Relaxed structures from a DFT study of these cases:
- bulk tetragonal (P4mm) PbZr0.5Ti0.5O3; ordered alloy, stress-free
- bulk fcc Pt; stress-free
- a shorted capacitor of tetragonal (P4mm) PbZr0.5Ti0.5O3 (001) between Pt(001) electrodes; 17 cation planes thick, ending in (Zr,Ti)O2, ordered alloy, fcc Pt strained to fit the film, abrupt single-domain model

They can include metastable forms, forms that only their symmetry keeps from distorting, and reference structures, such as a clean host or a free molecule. Many lattices were held, and may come from another functional. Learned potentials proposed many of the starting structures, and made any amorphous part.

A periodic stack of film and electrode (52 O, 16 Pb, 20 Pt, 9 Ti and 9 Zr atoms), relaxed in r2SCAN+rVV10 with its third lattice vector free:
106
Lattice="5.6398 0 0 0 5.6398 0 2.8199 -2.8199 46.2454" pbc="T T T"
Pb 5.64 0 0.048
Pb 2.82 2.82 0.048
O 1.364 1.456 1.62
O 4.276 1.456 1.62
O 1.364 4.184 1.62
O 4.276 4.184 1.62
Zr 2.82 0 1.946
Ti 5.64 2.82 1.992
O 5.64 2.82 3.751
O 2.82 0 3.928
Pb 5.64 0 4.306
Pb 2.82 2.82 4.306
O 1.362 1.458 5.87
O 4.278 1.458 5.87
O 1.362 4.181 5.87
O 4.278 4.181 5.87
Zr 2.82 0 6.19
Ti 5.64 2.82 6.247
O 5.64 2.82 8.004
O 2.82 0 8.179
Pb 5.64 0 8.56
Pb 2.82 2.82 8.56
O 1.362 1.458 10.124
O 4.278 1.458 10.124
O 1.362 4.181 10.124
O 4.278 4.181 10.124
Zr 2.82 0 10.441
Ti 5.64 2.82 10.504
O 5.64 2.82 12.26
O 2.82 0 12.431
Pb 5.64 0 12.812
Pb 2.82 2.82 12.812
O 1.362 1.458 14.375
O 4.278 1.458 14.375
O 1.362 4.181 14.375
O 4.278 4.181 14.375
Zr 2.82 0 14.692
Ti 5.64 2.82 14.756
O 5.64 2.82 16.511
O 2.82 0 16.681
Pb 5.64 0 17.062
Pb 2.82 2.82 17.062
O 1.362 1.458 18.624
O 4.278 1.458 18.624
O 1.362 4.181 18.624
O 4.278 4.181 18.624
Zr 2.82 0 18.94
Ti 5.64 2.82 19.003
O 5.64 2.82 20.759
O 2.82 0 20.93
Pb 5.64 0 21.31
Pb 2.82 2.82 21.31
O 4.278 1.458 22.872
O 7.001 1.458 22.872
O 4.278 4.181 22.872
O 7.001 4.181 22.872
Zr 2.82 0 23.191
Ti 5.64 2.82 23.25
O 5.64 2.82 25.007
O 2.82 0 25.18
Pb 5.64 0 25.553
Pb 2.82 2.82 25.553
O 4.276 -1.456 27.112
O 7.003 -1.456 27.112
O 4.276 1.456 27.112
O 7.003 1.456 27.112
Zr 2.82 0 27.444
Ti 5.64 2.82 27.484
O 5.64 2.82 29.237
O 2.82 0 29.443
Pb 5.64 0 29.748
Pb 2.82 2.82 29.748
O 4.288 -1.468 31.235
O 6.991 -1.468 31.235
O 4.288 1.468 31.235
O 6.991 1.468 31.235
Zr 2.82 0 31.676
Ti 5.64 2.82 31.672
Pt 4.243 -1.423 33.842
Pt 7.037 -1.423 33.842
Pt 4.243 1.423 33.842
Pt 7.037 1.423 33.842
Pt 2.82 0 35.782
Pt 5.64 0 35.802
Pt 2.82 2.82 35.802
Pt 5.64 2.82 35.835
Pt 4.228 -1.409 37.727
Pt 7.051 -1.409 37.727
Pt 4.228 1.409 37.727
Pt 7.051 1.409 37.727
Pt 2.82 0 39.634
Pt 5.64 0 39.649
Pt 2.82 2.82 39.649
Pt 5.64 2.82 39.661
Pt 4.227 -1.407 41.632
Pt 7.053 -1.407 41.632
Pt 4.227 1.407 41.632
Pt 7.053 1.407 41.632
O 4.173 -1.353 43.711
O 7.107 -1.353 43.711
O 4.173 1.353 43.711
O 7.107 1.353 43.711
Zr 5.64 2.82 43.935
Ti 2.82 0 44.071
O 2.82 0 45.823
O 5.64 2.82 45.902
